Relaxed surfaces of Rh8ZnSi3 (Pm)

Miller indices refer to the conventional cell with roughly a = 5.4 Å, b = 4.0 Å, c = 7.4 Å, beta = 90.5°. A slab's termination, or an adsorbate's site, needn't be the most stable one. Unless it was free, the lattice is the bulk crystal's, which may come from another functional.

A (210) slab (40 Rh, 15 Si and 5 Zn atoms), relaxed in r2SCAN with the first 19 atoms held:
60
Lattice="7.5056 0 0 -0.0105 9.5562 0 0 0 24.0343" pbc="T T F"
Rh 1.578 1.535 10.244
Si 2.981 3.976 10.166
Rh 2.232 6.331 10.218
Si 4.583 0.631 11.597
Rh 5.873 3.022 11.595
Zn 6.723 5.383 11.636
Rh 5.269 7.807 11.584
Rh 7.004 0.52 11.764
Rh 4.194 5.251 11.834
Rh 0.603 7.457 12.108
Rh 3.209 2.624 12.19
Si 0.689 2.562 12.283
Rh 2.243 0.078 12.424
Si 2.981 7.28 12.372
Rh 1.578 4.839 12.451
Rh 5.28 1.555 13.791
Si 4.583 3.935 13.804
Rh 5.873 6.326 13.801
Zn 6.723 8.688 13.842
Zn 6.676 8.374 7.031
Rh 5.152 1.305 7.28
Si 4.62 3.621 7.335
Rh 5.897 5.948 7.253
Rh 7.035 3.407 7.464
Rh 4.151 8.128 7.476
Rh 0.56 0.79 7.821
Rh 3.224 5.549 7.848
Si 2.92 0.59 7.948
Si 0.745 5.435 7.885
Rh 2.28 2.969 7.957
Rh 1.536 7.745 7.998
Rh 5.822 9.217 9.333
Rh 5.327 4.504 9.414
Si 4.594 6.869 9.395
Zn 6.696 2.027 9.481
Rh 7.009 6.767 9.577
Rh 4.179 1.964 9.675
Rh 0.625 4.128 9.919
Si 0.635 8.848 9.995
Rh 3.174 8.869 10.013
Rh 6.986 3.801 13.984
Rh 4.213 8.555 14.003
Rh 0.573 1.201 14.311
Rh 3.209 5.909 14.331
Si 0.668 5.909 14.428
Si 2.983 1.048 14.536
Rh 2.22 3.379 14.602
Rh 1.605 8.133 14.627
Rh 5.893 0.099 16.033
Rh 5.219 4.887 16.02
Si 4.724 7.334 16.01
Rh 4.111 2.241 16.234
Rh 7.108 7.077 16.218
Zn 6.605 2.564 16.255
Rh 0.64 4.602 16.415
Si 0.667 9.207 16.53
Rh 3.187 9.266 16.491
Rh 1.521 1.846 16.707
Si 2.983 4.286 16.684
Rh 2.482 6.591 16.728

A (001) slab (16 Rh, 6 Si and 2 Zn atoms), relaxed in r2SCAN with the first 8 atoms held:
24
Lattice="3.9733 0 0 0 5.3077 0 0 0 28.2397" pbc="T T F"
Rh 1.987 0.17 11.838
Rh 1.987 2.838 12.436
Zn 0 1.562 13.289
Rh 0 4.371 13.564
Rh 1.987 0.807 14.676
Si 1.987 3.671 14.756
Rh 0 2.547 15.648
Rh 0 5.171 16.307
Rh 1.987 0.883 7.23
Si 1.987 3.829 7.441
Rh 0 2.589 8.035
Rh 0 5.163 8.751
Si 1.987 1.122 9.539
Rh 1.987 3.56 9.804
Rh 0 1.779 10.73
Si 0 4.155 11.14
Si 1.987 1.121 17.06
Rh 1.987 3.539 17.29
Rh 0 1.804 18.283
Si 0 4.228 18.561
Rh 1.987 0.19 19.366
Rh 1.987 2.797 19.918
Rh 0 4.176 20.838
Zn 0 1.422 20.877

A (013) slab (40 Rh, 15 Si and 5 Zn atoms), relaxed in r2SCAN with the first 12 atoms held:
60
Lattice="5.3077 0 0 0.0149 14.0861 0 0 0 23.4148" pbc="T T F"
Rh 0.185 7.856 11.404
Rh 2.547 0.844 11.453
Si 1.129 3.274 11.583
Rh 1.811 5.601 11.55
Zn 1.577 10.311 11.574
Rh 0.822 12.731 11.689
Rh 3.564 3.393 11.773
Rh 4.386 10.458 11.807
Si 3.686 12.774 11.757
Si 4.181 5.805 11.875
Rh 2.853 8.175 11.911
Rh 5.171 1.195 12.011
Zn 1.588 2.882 7.218
Rh 2.59 7.449 7.347
Rh 1.725 12.244 7.317
Rh 0.199 0.388 7.397
Si 1.211 9.926 7.433
Rh 0.89 5.371 7.472
Rh 4.34 3.066 7.579
Si 3.847 5.439 7.636
Rh 3.651 10.11 7.559
Rh 2.887 0.749 7.672
Si 4.055 12.561 7.702
Rh 5.219 7.905 7.763
Rh 2.539 4.176 9.328
Rh 0.201 11.192 9.318
Rh 0.815 1.985 9.545
Si 1.137 6.613 9.462
Rh 1.862 8.914 9.465
Zn 1.604 13.642 9.457
Si 3.658 2.059 9.609
Rh 3.592 6.767 9.684
Si 4.238 9.169 9.718
Rh 4.394 13.849 9.734
Rh 2.87 11.52 9.761
Rh 5.176 4.529 9.864
Rh 0.152 4.492 13.559
Rh 2.55 11.561 13.601
Rh 1.824 2.233 13.707
Zn 1.588 6.949 13.701
Si 1.132 13.968 13.733
Rh 3.536 0.036 13.831
Rh 0.827 9.334 13.77
Rh 4.383 7.116 13.881
Si 3.66 9.415 13.902
Si 4.209 2.427 13.974
Rh 2.787 4.797 14.04
Rh 5.195 11.9 14.1
Rh 0.179 1.076 15.617
Rh 2.566 8.195 15.721
Si 1.267 10.507 15.804
Rh 1.738 12.898 15.837
Rh 0.832 5.96 15.859
Si 3.73 6.023 15.877
Si 4.141 13.145 15.932
Rh 2.832 1.305 16.047
Zn 1.487 3.492 16.016
Rh 4.227 3.618 15.987
Rh 5.208 8.555 16.045
Rh 3.634 10.727 15.981

A (010) slab (24 Rh, 9 Si and 3 Zn atoms), relaxed in r2SCAN with the first 12 atoms held:
36
Lattice="5.3077 0 0 0.0149 7.5056 0 0 0 24.2733" pbc="T T F"
Rh 0.807 0.612 11.143
Si 3.671 0.692 11.143
Si 1.129 2.989 11.143
Rh 3.564 3.213 11.143
Rh 0.185 5.279 11.143
Rh 2.853 5.878 11.143
Rh 2.547 1.584 13.13
Rh 5.171 2.243 13.13
Rh 1.811 4.201 13.13
Si 4.181 4.585 13.13
Zn 1.577 6.731 13.13
Rh 4.386 7.006 13.13
Rh 0.839 0.761 7.101
Rh 3.542 3.054 7.143
Si 3.699 0.622 7.23
Si 1.112 3.086 7.192
Rh 2.862 5.922 7.159
Rh 0.167 5.216 7.254
Si 4.189 4.538 9.111
Zn 1.561 6.763 9.096
Rh 2.535 1.591 9.192
Rh 5.171 2.233 9.176
Rh 1.841 4.225 9.176
Rh 4.38 6.989 9.192
Rh 0.822 0.579 15.148
Si 3.71 0.666 15.129
Si 1.161 3.001 15.117
Rh 3.571 3.243 15.061
Rh 0.187 5.313 15.106
Rh 2.822 5.892 15.138
Rh 2.56 1.614 16.952
Rh 5.179 2.315 16.984
Si 4.216 4.544 17.02
Rh 1.813 4.245 17.062
Rh 4.356 6.955 17.103
Zn 1.618 6.794 17.284
